Relaxed structures from a DFT study of an adatom of Mo on free-standing monolayer phosphorene

They can include metastable forms and reference structures, such as a clean host or a free molecule. Learned potentials proposed many of the starting structures, and made any amorphous part.

A slab (MoP144, charge -2), relaxed in r2SCAN+rVV10:
145
Lattice="19.7268 0 0 0 27.5215 0 0 0 18" pbc="T T F"
P 0.059 27.098 7.405
P 16.38 27.169 7.367
P 18.092 25.733 7.567
P 14.8 25.668 7.751
P 18.131 2.808 7.897
P 1.626 25.526 7.858
P 11.474 25.64 7.922
P 13.127 27.102 7.878
P 3.299 4.314 7.997
P 19.687 4.367 8.008
P 18.029 7.347 8.044
P 3.289 13.358 8.045
P 16.428 13.364 8.049
P 19.721 13.362 8.044
P 1.651 16.485 8.033
P 4.947 16.476 8.024
P 8.245 16.478 8.029
P 11.537 16.481 8.037
P 14.818 16.481 8.04
P 18.099 16.488 8.043
P 3.303 17.947 8.014
P 6.596 17.943 8.009
P 9.893 17.947 8.017
P 0.013 17.959 8.034
P 13.18 17.953 8.024
P 16.457 17.955 8.034
P 4.954 21.038 7.992
P 8.273 21.019 7.982
P 1.634 21.099 8.034
P 11.582 21.06 8.006
P 14.877 21.103 8.035
P 18.111 21.084 8.041
P 3.317 22.523 7.998
P 6.621 22.489 7.958
P 9.912 22.502 7.966
P 13.216 22.543 7.981
P 16.517 22.591 8.017
P 4.982 25.566 7.983
P 8.215 25.591 7.979
P 9.826 27.095 8.021
P 16.403 4.175 8.068
P 1.607 7.336 8.078
P 4.945 7.315 8.12
P 14.76 7.29 8.101
P 9.841 8.71 8.133
P 13.108 8.739 8.116
P 3.283 8.776 8.086
P 6.594 8.776 8.102
P 16.371 8.8 8.068
P 19.688 8.81 8.051
P 1.64 11.892 8.051
P 4.933 11.888 8.064
P 8.226 11.886 8.074
P 11.503 11.885 8.072
P 14.783 11.894 8.065
P 18.072 11.896 8.05
P 6.581 13.355 8.053
P 9.866 13.359 8.058
P 13.141 13.361 8.058
P 19.717 22.577 8.11
P 3.27 26.985 8.085
P 6.575 27.088 8.09
P 11.455 2.66 8.153
P 14.809 2.651 8.156
P 1.614 2.901 8.175
P 9.781 4.111 8.213
P 13.135 4.093 8.185
P 11.485 7.248 8.154
P 8.189 7.254 8.151
P 8.133 2.624 8.298
P 4.706 2.641 8.402
P 6.44 4.021 8.371
P 16.724 0.328 9.453
Mo 18.956 26.871 9.633
P 18.233 1.792 9.874
P 14.906 24.956 9.914
P 13.181 0.254 10.012
P 6.619 23.292 10.048
P 9.921 23.338 10.043
P 13.255 23.473 10.022
P 1.624 24.8 10.021
P 11.535 24.844 10.01
P 3.25 5.117 10.092
P 19.652 5.061 10.143
P 18.027 6.541 10.135
P 19.702 9.616 10.147
P 1.626 11.081 10.145
P 18.061 11.086 10.146
P 0.006 14.194 10.132
P 3.295 14.198 10.128
P 6.585 14.203 10.133
P 9.874 14.205 10.139
P 13.157 14.2 10.141
P 16.445 14.196 10.138
P 1.65 15.665 10.126
P 4.939 15.668 10.121
P 8.23 15.673 10.125
P 11.519 15.674 10.132
P 14.804 15.666 10.135
P 18.091 15.664 10.136
P 0.026 18.79 10.126
P 3.311 18.781 10.097
P 6.605 18.777 10.093
P 9.905 18.783 10.1
P 13.194 18.792 10.108
P 16.462 18.784 10.128
P 4.96 20.247 10.092
P 8.254 20.243 10.086
P 1.674 20.255 10.117
P 11.55 20.256 10.1
P 14.833 20.268 10.124
P 18.103 20.252 10.137
P 3.317 23.339 10.073
P 16.49 23.45 10.118
P 4.989 24.774 10.074
P 8.249 24.779 10.063
P 6.438 0.315 10.159
P 9.857 0.278 10.153
P 14.937 1.585 10.155
P 11.526 1.725 10.179
P 13.142 4.964 10.247
P 16.448 5.001 10.159
P 11.489 6.431 10.248
P 14.782 6.442 10.187
P 1.574 6.541 10.171
P 4.905 6.553 10.221
P 3.274 9.615 10.166
P 6.572 9.62 10.181
P 9.85 9.603 10.199
P 13.137 9.608 10.187
P 16.414 9.618 10.159
P 4.922 11.083 10.159
P 8.219 11.085 10.173
P 11.492 11.073 10.168
P 14.774 11.086 10.161
P 8.138 1.669 10.304
P 9.827 4.97 10.28
P 8.187 6.453 10.259
P 0.059 23.276 10.261
P 3.242 27.379 10.274
P 4.03 1.96 10.45
P 1.777 2.584 10.364
P 6.504 5.022 10.366
P 1.131 0.475 10.583
P 18.199 24.758 10.633

A slab (MoP144, charge -2, net moment 2 μB), relaxed in r2SCAN+rVV10:
145
Lattice="19.7268 0 0 0 27.5215 0 0 0 18" pbc="T T F"
P 18.086 25.543 7.255
P 16.496 27.038 7.443
P 19.677 27.038 7.443
P 1.611 25.619 7.849
P 14.836 25.619 7.847
P 1.642 11.863 8.046
P 4.931 11.865 8.046
P 8.223 11.865 8.044
P 11.516 11.865 8.043
P 14.805 11.863 8.043
P 18.087 11.861 8.045
P 0 13.334 8.038
P 3.285 13.333 8.039
P 6.577 13.334 8.038
P 9.869 13.334 8.037
P 13.162 13.333 8.036
P 16.447 13.334 8.036
P 1.64 16.473 8.024
P 4.93 16.466 8.024
P 8.223 16.467 8.025
P 11.516 16.466 8.022
P 14.806 16.473 8.022
P 18.087 16.476 8.023
P 0.001 17.947 8.008
P 3.288 17.939 8.014
P 6.576 17.934 8.018
P 9.87 17.934 8.017
P 13.159 17.939 8.011
P 16.446 17.947 8.007
P 1.632 21.075 7.998
P 4.916 21.066 8.009
P 8.223 21.059 8.003
P 11.53 21.067 8.007
P 14.815 21.075 7.996
P 18.087 21.076 7.987
P 3.277 22.542 7.99
P 6.572 22.523 7.99
P 9.874 22.524 7.989
P 13.17 22.542 7.988
P 16.46 22.557 7.978
P 19.713 22.557 7.979
P 4.913 25.678 7.969
P 8.223 25.654 7.97
P 11.534 25.678 7.967
P 3.229 27.11 7.995
P 6.577 27.126 7.993
P 9.869 27.126 7.992
P 13.217 27.11 7.994
P 1.607 2.646 8.112
P 14.84 2.645 8.112
P 4.913 2.681 8.071
P 8.223 2.695 8.058
P 11.533 2.681 8.069
P 3.252 4.132 8.099
P 6.563 4.149 8.076
P 9.884 4.149 8.075
P 13.195 4.131 8.097
P 16.472 4.117 8.149
P 18.086 7.24 8.09
P 1.642 7.255 8.078
P 4.928 7.264 8.068
P 8.223 7.267 8.067
P 11.518 7.264 8.065
P 14.805 7.255 8.075
P 3.281 8.731 8.069
P 6.575 8.733 8.063
P 9.872 8.733 8.061
P 13.165 8.731 8.065
P 16.453 8.718 8.08
P 19.721 8.718 8.082
P 18.086 2.622 8.233
P 19.701 4.118 8.15
Mo 18.086 26.857 9.345
P 4.922 24.846 10.045
P 11.524 24.846 10.043
P 1.569 24.888 9.984
P 14.878 24.888 9.982
P 3.243 0.348 10.122
P 13.203 0.347 10.121
P 6.579 0.371 10.097
P 9.868 0.37 10.096
P 4.909 1.806 10.135
P 8.223 1.843 10.13
P 11.538 1.805 10.134
P 6.578 9.576 10.144
P 9.87 9.576 10.143
P 13.159 9.576 10.15
P 1.642 11.044 10.144
P 4.932 11.045 10.138
P 8.224 11.045 10.134
P 11.515 11.045 10.135
P 14.804 11.045 10.141
P 18.086 11.045 10.148
P 0 14.18 10.127
P 3.285 14.179 10.123
P 6.578 14.175 10.121
P 9.87 14.175 10.119
P 13.162 14.178 10.12
P 16.446 14.18 10.125
P 4.932 15.644 10.115
P 8.224 15.644 10.114
P 11.515 15.645 10.112
P 1.642 15.65 10.12
P 14.804 15.65 10.117
P 18.086 15.652 10.123
P 3.279 18.781 10.096
P 6.575 18.776 10.1
P 9.872 18.776 10.098
P 13.168 18.781 10.093
P 16.449 18.792 10.1
P 19.724 18.792 10.101
P 4.928 20.246 10.097
P 8.224 20.241 10.092
P 11.519 20.246 10.095
P 1.642 20.259 10.097
P 14.804 20.259 10.094
P 18.086 20.267 10.103
P 0.014 23.337 10.103
P 16.433 23.337 10.102
P 3.242 23.425 10.057
P 6.565 23.37 10.064
P 9.882 23.37 10.063
P 13.205 23.425 10.055
P 8.223 24.825 10.054
P 1.657 1.866 10.227
P 14.788 1.866 10.227
P 0.008 4.978 10.244
P 3.284 4.971 10.186
P 6.575 4.974 10.161
P 9.873 4.974 10.16
P 13.162 4.971 10.184
P 16.437 4.978 10.243
P 1.646 6.447 10.183
P 4.927 6.441 10.157
P 8.224 6.44 10.154
P 11.519 6.442 10.155
P 14.799 6.447 10.18
P 18.086 6.442 10.209
P 0 9.574 10.169
P 3.287 9.576 10.153
P 16.445 9.574 10.167
P 18.087 24.738 10.434
P 18.086 2.088 10.477
P 16.504 0.588 10.743
P 19.667 0.589 10.745

A slab (MoP144, charge -2, net moment 2 μB), relaxed in HSE06:
145
Lattice="19.7035 0 0 0 27.4992 0 0 0 18" pbc="T T F"
P 18.062 25.517 7.244
P 16.468 27.002 7.405
P 19.657 26.999 7.405
P 1.614 25.586 7.825
P 14.806 25.588 7.825
P 4.907 21.048 8.038
P 8.21 21.039 8.033
P 11.512 21.048 8.037
P 1.626 21.061 8.025
P 14.795 21.061 8.024
P 18.062 21.058 8.011
P 3.271 22.524 8.002
P 6.562 22.503 8.004
P 9.858 22.503 8.003
P 13.149 22.524 8.001
P 16.438 22.541 7.985
P 19.686 22.541 7.986
P 8.21 25.64 7.966
P 4.903 25.665 7.964
P 11.518 25.666 7.963
P 3.218 27.093 7.983
P 6.567 27.111 7.988
P 9.853 27.112 7.988
P 13.202 27.094 7.983
P 1.596 2.654 8.145
P 4.902 2.69 8.084
P 8.21 2.704 8.072
P 11.518 2.689 8.084
P 14.824 2.653 8.145
P 3.24 4.136 8.127
P 13.18 4.136 8.127
P 6.55 4.157 8.099
P 9.87 4.157 8.099
P 18.062 7.243 8.142
P 1.638 7.262 8.123
P 4.92 7.273 8.111
P 8.21 7.276 8.11
P 11.5 7.273 8.11
P 14.782 7.262 8.122
P 3.275 8.738 8.121
P 6.564 8.741 8.116
P 9.856 8.741 8.116
P 13.145 8.738 8.12
P 16.43 8.722 8.137
P 19.694 8.722 8.138
P 1.638 11.863 8.115
P 4.923 11.866 8.114
P 8.21 11.867 8.113
P 11.497 11.866 8.114
P 14.782 11.863 8.114
P 18.062 11.861 8.116
P 3.279 13.333 8.11
P 6.566 13.334 8.11
P 9.854 13.334 8.109
P 13.141 13.333 8.109
P 16.423 13.332 8.109
P 19.7 13.332 8.11
P 1.636 16.464 8.088
P 4.922 16.457 8.089
P 8.21 16.457 8.091
P 11.498 16.457 8.088
P 14.784 16.464 8.087
P 18.062 16.468 8.088
P -0.002 17.937 8.064
P 3.282 17.929 8.068
P 6.566 17.923 8.074
P 9.854 17.923 8.073
P 13.138 17.929 8.067
P 16.422 17.937 8.063
P 16.449 4.131 8.187
P 19.675 4.131 8.187
P 18.062 2.635 8.26
Mo 18.062 26.868 9.3
P 3.232 23.423 10.048
P 13.187 23.422 10.047
P 4.912 24.841 10.032
P 8.21 24.819 10.04
P 11.508 24.841 10.03
P 1.561 24.882 9.954
P 14.858 24.882 9.953
P 3.229 0.343 10.103
P 13.191 0.343 10.103
P 6.568 0.369 10.082
P 9.852 0.369 10.082
P 4.894 1.797 10.128
P 8.21 1.841 10.126
P 11.526 1.797 10.128
P 3.271 18.786 10.131
P 6.564 18.778 10.137
P 9.857 18.778 10.136
P 13.149 18.786 10.129
P 16.426 18.799 10.131
P 19.697 18.799 10.132
P 4.92 20.247 10.121
P 8.21 20.242 10.118
P 11.5 20.248 10.12
P 1.637 20.265 10.117
P 14.783 20.265 10.116
P 18.062 20.274 10.119
P 0.005 23.339 10.089
P 16.415 23.339 10.088
P 6.553 23.367 10.058
P 9.868 23.367 10.057
P 1.653 1.869 10.242
P 14.766 1.869 10.243
P 3.278 4.967 10.203
P 6.563 4.971 10.176
P 9.857 4.971 10.176
P 13.142 4.967 10.203
P 1.644 6.444 10.207
P 4.919 6.437 10.181
P 8.21 6.435 10.178
P 11.501 6.437 10.181
P 14.776 6.444 10.206
P 18.062 6.441 10.241
P -0.001 9.567 10.212
P 3.282 9.57 10.196
P 6.567 9.571 10.19
P 9.853 9.571 10.19
P 13.138 9.57 10.196
P 16.421 9.567 10.212
P 1.639 11.038 10.193
P 4.924 11.039 10.189
P 8.21 11.039 10.187
P 11.496 11.039 10.189
P 14.781 11.038 10.193
P 18.062 11.038 10.199
P 3.278 14.178 10.179
P 6.566 14.175 10.179
P 9.854 14.175 10.179
P 13.142 14.178 10.179
P 16.423 14.18 10.181
P 19.701 14.18 10.181
P 1.638 15.65 10.171
P 4.923 15.644 10.17
P 8.21 15.643 10.171
P 11.497 15.644 10.169
P 14.782 15.65 10.17
P 18.062 15.652 10.173
P 0.005 4.976 10.273
P 16.414 4.976 10.273
P 18.062 24.745 10.418
P 18.062 2.138 10.494
P 16.504 0.614 10.756
P 19.62 0.614 10.755

A slab (MoP144, charge -2), relaxed in HSE06:
145
Lattice="19.7035 0 0 0 27.4992 0 0 0 18" pbc="T T F"
P 18.062 25.695 7.269
P 16.486 27.16 7.536
P 19.635 27.167 7.528
P 1.557 25.671 7.804
P 14.859 25.663 7.799
P 3.265 22.51 7.932
P 6.558 22.499 7.926
P 9.859 22.498 7.924
P 13.153 22.507 7.928
P 4.89 25.684 7.91
P 8.209 25.657 7.904
P 11.527 25.682 7.906
P 6.56 27.129 7.944
P 9.858 27.128 7.942
P 0 17.92 8.034
P 3.287 17.909 8.023
P 6.565 17.905 8.021
P 9.853 17.905 8.02
P 13.131 17.908 8.022
P 16.419 17.919 8.033
P 1.637 21.025 7.955
P 4.908 21.037 7.965
P 8.208 21.036 7.955
P 11.509 21.036 7.963
P 14.78 21.02 7.952
P 18.062 21.031 7.977
P 16.425 22.5 7.961
P 19.696 22.505 7.968
P 3.212 27.123 7.969
P 13.207 27.118 7.963
P 1.608 2.68 8.134
P 4.904 2.718 8.083
P 8.211 2.728 8.067
P 11.518 2.718 8.082
P 14.815 2.68 8.131
P 3.249 4.171 8.144
P 6.553 4.181 8.116
P 9.869 4.181 8.116
P 13.173 4.171 8.142
P 4.923 7.278 8.148
P 8.21 7.283 8.145
P 11.498 7.278 8.148
P 1.638 11.853 8.133
P 4.924 11.854 8.13
P 8.21 11.854 8.129
P 11.496 11.854 8.13
P 14.781 11.853 8.133
P 18.062 11.852 8.136
P 3.281 13.321 8.112
P 6.567 13.322 8.11
P 9.853 13.322 8.11
P 13.139 13.321 8.112
P 16.422 13.322 8.116
P 19.701 13.322 8.116
P 1.639 16.447 8.06
P 4.926 16.433 8.054
P 8.209 16.438 8.056
P 11.492 16.433 8.053
P 14.78 16.446 8.059
P 18.062 16.451 8.064
P 16.455 4.141 8.196
P 19.671 4.14 8.196
P 18.062 7.249 8.181
P 1.639 7.264 8.165
P 14.782 7.264 8.165
P 3.276 8.741 8.158
P 6.565 8.747 8.152
P 9.856 8.747 8.151
P 13.144 8.74 8.157
P 16.428 8.725 8.173
P 19.696 8.725 8.173
P 18.063 2.628 8.284
Mo 18.067 26.834 9.466
P 1.537 24.897 9.909
P 14.88 24.892 9.904
P 6.569 0.364 10.047
P 9.853 0.363 10.045
P 8.209 20.246 10.043
P 16.379 23.289 10.048
P 3.213 23.423 9.972
P 6.549 23.363 9.98
P 9.869 23.363 9.978
P 13.204 23.421 9.969
P 4.902 24.831 9.963
P 8.209 24.814 9.969
P 11.517 24.829 9.96
P 3.242 0.356 10.093
P 13.18 0.351 10.086
P 4.908 1.804 10.119
P 8.212 1.831 10.106
P 11.515 1.801 10.116
P 8.21 15.649 10.146
P 4.927 15.65 10.145
P 11.492 15.65 10.145
P 14.777 15.656 10.15
P 0.004 18.79 10.094
P 3.281 18.78 10.078
P 6.564 18.782 10.075
P 9.854 18.782 10.074
P 13.137 18.78 10.076
P 16.415 18.789 10.093
P 11.497 20.25 10.051
P 1.646 20.259 10.053
P 4.921 20.25 10.053
P 14.772 20.258 10.05
P 18.061 20.257 10.073
P 0.04 23.291 10.057
P 1.665 1.879 10.227
P 14.758 1.874 10.221
P 3.285 4.971 10.231
P 6.566 4.973 10.202
P 9.856 4.973 10.202
P 13.137 4.97 10.229
P 1.646 6.445 10.246
P 4.924 6.443 10.219
P 8.211 6.439 10.212
P 11.497 6.442 10.218
P 14.774 6.445 10.246
P 0 9.576 10.241
P 3.284 9.578 10.229
P 6.568 9.579 10.224
P 9.853 9.579 10.224
P 13.137 9.578 10.229
P 16.42 9.576 10.241
P 1.641 11.047 10.218
P 4.925 11.048 10.213
P 8.21 11.049 10.212
P 11.495 11.049 10.213
P 14.779 11.047 10.218
P 18.062 11.045 10.222
P -0.001 14.188 10.177
P 3.282 14.184 10.173
P 6.568 14.18 10.172
P 9.852 14.18 10.171
P 13.137 14.184 10.173
P 16.42 14.188 10.177
P 1.642 15.656 10.15
P 18.061 15.658 10.154
P 18.06 24.714 10.19
P 0.011 4.97 10.275
P 16.41 4.971 10.275
P 18.063 6.433 10.266
P 18.065 2.039 10.474
P 16.445 0.556 10.722
P 19.687 0.556 10.731

A slab (MoP144), relaxed in r2SCAN+rVV10:
145
Lattice="19.7268 0 0 0 27.5215 0 0 0 18" pbc="T T F"
P 18.09 25.711 7.136
P 0.111 27.126 7.354
P 16.333 27.111 7.359
P 1.74 25.663 7.669
P 14.698 25.657 7.67
P 18.085 21.104 7.824
P 0.005 22.568 7.782
P 16.437 22.567 7.779
P 0.002 17.945 7.94
P 16.439 17.945 7.94
P 1.647 21.1 7.875
P 4.926 21.082 7.913
P 8.221 21.075 7.919
P 11.515 21.081 7.913
P 14.794 21.099 7.874
P 6.576 22.548 7.905
P 9.866 22.548 7.905
P 3.294 22.566 7.88
P 13.147 22.565 7.881
P 4.942 25.732 7.936
P 11.501 25.733 7.937
P 3.296 27.206 7.949
P 1.645 11.86 8.036
P 4.933 11.861 8.037
P 8.22 11.861 8.038
P 11.508 11.861 8.037
P 14.795 11.859 8.036
P 18.084 11.857 8.038
P 0 13.328 8.016
P 3.288 13.331 8.017
P 6.576 13.332 8.02
P 9.864 13.332 8.021
P 13.152 13.331 8.018
P 16.441 13.328 8.016
P 1.645 16.476 7.969
P 4.93 16.48 7.98
P 8.22 16.479 7.982
P 11.511 16.48 7.98
P 14.796 16.476 7.969
P 18.084 16.477 7.962
P 3.285 17.95 7.954
P 6.575 17.949 7.963
P 9.866 17.949 7.964
P 13.156 17.95 7.954
P 8.221 25.681 7.962
P 6.601 27.168 8.029
P 9.842 27.168 8.029
P 13.147 27.207 7.951
P 8.22 2.682 8.147
P 1.643 7.232 8.103
P 4.927 7.238 8.099
P 8.22 7.239 8.108
P 11.513 7.238 8.101
P 14.797 7.232 8.104
P 18.083 7.218 8.138
P 3.284 8.709 8.076
P 6.574 8.708 8.078
P 9.866 8.708 8.078
P 13.156 8.709 8.077
P 16.446 8.694 8.084
P 19.721 8.694 8.083
P 4.928 2.647 8.161
P 11.513 2.65 8.16
P 16.473 3.996 8.214
P 19.695 3.994 8.208
P 3.235 4.054 8.178
P 6.56 4.136 8.156
P 9.88 4.136 8.156
P 13.204 4.06 8.178
P 1.607 2.551 8.31
P 14.831 2.557 8.309
P 18.083 2.486 8.51
Mo 18.085 0.182 8.889
P 18.085 25.1 9.278
P 16.519 23.607 9.782
P 19.652 23.608 9.785
P 1.636 24.968 9.778
P 14.805 24.965 9.779
P 18.084 20.323 9.935
P 3.27 18.826 10.023
P 6.57 18.809 10.039
P 9.871 18.808 10.039
P 13.172 18.826 10.023
P 16.454 18.841 10
P 19.714 18.841 10.001
P 1.631 20.307 9.977
P 4.925 20.284 10.011
P 8.221 20.275 10.018
P 11.516 20.283 10.011
P 14.811 20.306 9.977
P 3.23 23.429 9.955
P 6.557 23.359 9.995
P 9.885 23.358 9.995
P 13.211 23.426 9.957
P 4.923 24.845 9.998
P 8.221 24.811 10.028
P 11.52 24.845 9.999
P 3.257 0.294 10.149
P 0.002 9.577 10.149
P 3.286 9.577 10.149
P 13.154 9.577 10.15
P 1.644 11.048 10.13
P 4.931 11.047 10.131
P 8.22 11.045 10.132
P 11.509 11.047 10.132
P 14.796 11.048 10.131
P 18.084 11.044 10.133
P -0.001 14.199 10.087
P 3.286 14.197 10.091
P 6.575 14.197 10.095
P 9.866 14.197 10.095
P 13.155 14.197 10.091
P 16.442 14.199 10.087
P 1.642 15.669 10.066
P 4.93 15.668 10.075
P 8.22 15.668 10.077
P 11.511 15.668 10.075
P 14.798 15.669 10.066
P 18.084 15.671 10.06
P 6.59 0.341 10.161
P 9.851 0.342 10.16
P 13.186 0.297 10.15
P 4.911 1.767 10.223
P 8.221 1.831 10.224
P 11.53 1.768 10.223
P 0.003 4.965 10.247
P 3.282 4.959 10.236
P 6.57 4.976 10.233
P 9.87 4.977 10.233
P 13.158 4.961 10.237
P 1.643 6.435 10.202
P 4.918 6.44 10.199
P 8.22 6.447 10.211
P 11.521 6.441 10.2
P 14.796 6.437 10.204
P 18.085 6.431 10.245
P 6.574 9.576 10.151
P 9.866 9.576 10.151
P 16.438 9.577 10.15
P 16.437 4.968 10.252
P 1.679 1.822 10.418
P 14.758 1.832 10.418
P 18.087 2.088 10.785
P 19.627 0.549 10.864
P 16.537 0.559 10.861

A slab (MoP144), relaxed in HSE06:
145
Lattice="19.7035 0 0 0 27.4992 0 0 0 18" pbc="T T F"
P 18.066 25.728 7.12
P 0.117 27.122 7.382
P 16.305 27.111 7.386
P 16.417 22.563 7.75
P 14.675 25.65 7.669
P 1.743 25.655 7.668
P 1.645 21.095 7.835
P 14.776 21.095 7.834
P 18.063 21.099 7.783
P 0.004 22.564 7.752
P 1.642 16.462 7.91
P 4.924 16.467 7.92
P 8.21 16.465 7.922
P 11.497 16.466 7.92
P 14.778 16.462 7.91
P 18.062 16.462 7.903
P 0.001 17.932 7.881
P 3.281 17.936 7.895
P 6.567 17.935 7.905
P 9.854 17.935 7.905
P 13.14 17.936 7.895
P 16.42 17.931 7.881
P 4.92 21.075 7.873
P 8.21 21.068 7.879
P 11.5 21.074 7.873
P 6.568 22.541 7.879
P 9.853 22.541 7.879
P 3.29 22.559 7.853
P 13.13 22.558 7.853
P 4.935 25.723 7.943
P 11.487 25.724 7.944
P 1.643 11.838 8
P 4.926 11.839 8.002
P 8.21 11.839 8.003
P 11.494 11.839 8.002
P 14.778 11.838 8
P 18.062 11.836 8.002
P 0 13.307 7.968
P 3.284 13.309 7.971
P 6.568 13.31 7.974
P 9.852 13.31 7.974
P 13.136 13.309 7.971
P 16.421 13.307 7.968
P 8.211 25.669 7.969
P 3.292 27.198 7.972
P 13.13 27.198 7.974
P 1.641 7.212 8.111
P 4.921 7.216 8.11
P 8.21 7.217 8.119
P 11.498 7.217 8.111
P 14.779 7.212 8.112
P 18.062 7.2 8.144
P 3.28 8.687 8.071
P 6.566 8.685 8.074
P 9.854 8.685 8.075
P 13.14 8.687 8.072
P 16.426 8.674 8.078
P 19.698 8.674 8.078
P 6.593 27.155 8.051
P 9.828 27.155 8.051
P 4.923 2.634 8.197
P 11.498 2.636 8.197
P 8.21 2.67 8.185
P 3.23 4.04 8.21
P 13.189 4.044 8.211
P 16.451 3.982 8.241
P 19.673 3.98 8.238
P 6.551 4.122 8.19
P 9.868 4.123 8.191
P 1.606 2.537 8.35
P 14.812 2.541 8.35
P 18.061 2.484 8.544
Mo 18.062 0.18 8.911
P 18.063 25.09 9.242
P 16.504 23.59 9.745
P 19.622 23.591 9.747
P 1.635 24.942 9.758
P 14.786 24.939 9.759
P 16.435 18.821 9.932
P 19.69 18.821 9.932
P 1.628 20.285 9.918
P 14.793 20.284 9.918
P 18.062 20.302 9.875
P 3.224 23.401 9.923
P 13.196 23.398 9.924
P -0.002 14.19 10.022
P 3.281 14.188 10.026
P 6.567 14.188 10.03
P 9.854 14.188 10.03
P 13.139 14.188 10.026
P 16.422 14.19 10.022
P 1.64 15.658 9.996
P 4.924 15.657 10.004
P 8.21 15.656 10.006
P 11.497 15.657 10.004
P 14.781 15.658 9.996
P 18.062 15.66 9.99
P 3.265 18.805 9.955
P 6.562 18.787 9.971
P 9.858 18.787 9.971
P 13.156 18.805 9.955
P 4.919 20.261 9.952
P 8.21 20.253 9.96
P 11.502 20.26 9.952
P 6.548 23.33 9.965
P 9.873 23.33 9.966
P 4.915 24.816 9.984
P 8.211 24.781 10.014
P 11.507 24.815 9.985
P 0.001 9.575 10.123
P 3.282 9.574 10.123
P 6.566 9.574 10.125
P 9.854 9.574 10.126
P 13.138 9.575 10.123
P 16.419 9.575 10.124
P 1.642 11.045 10.09
P 4.924 11.044 10.091
P 8.21 11.042 10.092
P 11.496 11.044 10.091
P 14.779 11.045 10.09
P 18.062 11.042 10.091
P 3.25 0.28 10.163
P 6.582 0.327 10.177
P 9.839 0.328 10.177
P 13.172 0.283 10.164
P 4.903 1.753 10.247
P 8.21 1.818 10.248
P 11.517 1.754 10.246
P 1.64 6.429 10.203
P 4.911 6.436 10.204
P 8.21 6.444 10.216
P 11.508 6.437 10.205
P 14.779 6.431 10.205
P 18.063 6.428 10.243
P 0.001 4.961 10.257
P 3.277 4.955 10.25
P 6.562 4.974 10.25
P 9.858 4.975 10.251
P 13.143 4.957 10.251
P 16.419 4.963 10.26
P 1.678 1.812 10.448
P 14.74 1.819 10.449
P 18.063 2.085 10.805
P 19.593 0.544 10.88
P 16.527 0.552 10.879

A slab (MoP144, charge +2), relaxed in HSE06:
145
Lattice="19.7035 0 0 0 27.4992 0 0 0 18" pbc="T T F"
P 0 27.061 7.202
P 1.677 25.622 7.256
P 18.027 25.622 7.256
P 3.35 27.078 7.38
P 16.354 27.078 7.379
P 4.971 25.574 7.496
P 14.732 25.574 7.496
P 6.604 27.062 7.53
P 13.099 27.062 7.53
P 1.626 2.674 7.629
P 4.918 2.673 7.635
P 8.209 2.693 7.619
P 11.495 2.693 7.618
P 14.786 2.673 7.635
P 18.078 2.674 7.629
P 0 22.461 7.647
P 8.229 25.577 7.597
P 11.475 25.577 7.597
P 9.852 27.063 7.575
P 0 4.148 7.667
P 3.271 4.133 7.684
P 16.433 4.133 7.684
P 6.555 4.151 7.667
P 9.852 4.168 7.652
P 13.149 4.151 7.667
P 4.922 7.273 7.748
P 8.207 7.273 7.741
P 11.496 7.273 7.741
P 14.782 7.273 7.748
P 6.566 22.503 7.746
P 9.852 22.489 7.742
P 13.137 22.503 7.746
P 1.642 7.276 7.757
P 18.061 7.276 7.757
P 0 8.743 7.772
P 3.283 8.745 7.771
P 6.565 8.743 7.767
P 9.852 8.742 7.765
P 13.138 8.743 7.767
P 16.42 8.745 7.771
P 1.644 11.887 7.82
P 4.929 11.888 7.821
P 8.211 11.891 7.822
P 11.492 11.891 7.821
P 14.775 11.888 7.821
P 18.06 11.887 7.82
P 0 13.354 7.846
P 3.286 13.356 7.845
P 6.569 13.36 7.846
P 9.852 13.362 7.845
P 13.135 13.36 7.846
P 16.418 13.356 7.845
P 1.645 21.041 7.822
P 8.204 21.022 7.805
P 11.5 21.022 7.805
P 18.058 21.041 7.822
P 4.904 21.061 7.841
P 14.8 21.062 7.841
P 3.261 22.529 7.778
P 16.443 22.529 7.778
P 1.643 16.494 7.871
P 4.925 16.491 7.876
P 8.208 16.498 7.876
P 11.496 16.498 7.876
P 14.779 16.492 7.876
P 18.06 16.494 7.87
P 0 17.955 7.908
P 3.284 17.961 7.895
P 6.562 17.965 7.885
P 9.852 17.965 7.882
P 13.142 17.965 7.885
P 16.42 17.961 7.894
P 0 0.177 9.354
P 1.602 24.973 9.382
P 18.102 24.973 9.382
P 3.289 0.259 9.505
P 16.414 0.259 9.504
P 6.582 0.338 9.629
P 13.121 0.338 9.629
P 1.617 1.671 9.649
P 18.087 1.671 9.649
P 4.948 24.936 9.641
P 14.755 24.936 9.641
P 9.852 0.37 9.662
P 4.902 1.762 9.679
P 8.203 1.833 9.679
P 11.501 1.833 9.679
P 14.801 1.762 9.679
P 8.216 24.864 9.72
P 11.487 24.864 9.72
P 0 4.929 9.763
P 3.28 4.926 9.776
P 6.565 4.926 9.765
P 9.852 4.927 9.755
P 13.139 4.926 9.765
P 16.424 4.926 9.776
P 1.641 6.398 9.813
P 4.923 6.396 9.806
P 8.208 6.397 9.8
P 11.495 6.397 9.8
P 14.781 6.396 9.806
P 18.063 6.398 9.813
P 0 23.449 9.758
P 6.551 23.418 9.78
P 9.852 23.383 9.79
P 13.153 23.418 9.78
P 3.243 23.536 9.805
P 16.46 23.536 9.805
P 6.568 9.546 9.855
P 9.852 9.544 9.853
P 13.135 9.546 9.855
P 0 9.551 9.857
P 3.285 9.55 9.857
P 16.418 9.55 9.857
P 1.643 11.019 9.88
P 4.929 11.018 9.881
P 8.211 11.015 9.88
P 11.493 11.015 9.88
P 14.775 11.018 9.881
P 18.061 11.019 9.88
P 0 14.167 9.928
P 3.286 14.166 9.93
P 6.57 14.17 9.931
P 9.852 14.176 9.93
P 13.134 14.17 9.931
P 16.418 14.166 9.929
P 1.643 15.634 9.937
P 4.925 15.639 9.944
P 8.208 15.646 9.944
P 11.495 15.646 9.944
P 14.778 15.639 9.944
P 18.06 15.634 9.937
P 1.635 20.265 9.926
P 4.921 20.285 9.938
P 8.208 20.283 9.915
P 11.496 20.283 9.915
P 14.783 20.285 9.938
P 18.069 20.265 9.926
P 0 18.796 9.98
P 3.284 18.807 9.965
P 6.565 18.811 9.957
P 9.852 18.809 9.954
P 13.139 18.811 9.957
P 16.42 18.807 9.965
Mo 0 25.822 10.798
